Relaxed structures: P63/mmc Ta2AlC(0001) on P-3m1 Ta2C(0001)

1 cell of Ta2AlC(0001) on 1 of Ta2C(0001), with [2-1-10] along [11-20]; the film is strained by +1.1% and +1.1% in the plane and −0.6% along its normal. The learned potential PET-MAD placed the film on the substrate, for up to three pairs of terminations. DFT then relaxed up to 6 Å on each side of the interface, with the rest of the substrate held and the rest of the film rigid, and the same atoms of each slab alone.

The slab of P-3m1 Ta2C(0001) alone (3 C and 6 Ta atoms), relaxed in r2SCAN+rVV10:
9
Lattice="3.1026 0 0 -1.5513 2.6869 0 0 0 25.6" pbc="T T F"
Ta 1.552 0.9 6.622
C 0.005 0.004 7.888
Ta 0.005 1.795 9.134
Ta 1.551 0.896 11.549
C 0 0 12.802
Ta 0 1.791 14.054
Ta 1.583 0.877 16.509
C -1.528 2.673 17.751
Ta 0.017 1.782 18.975
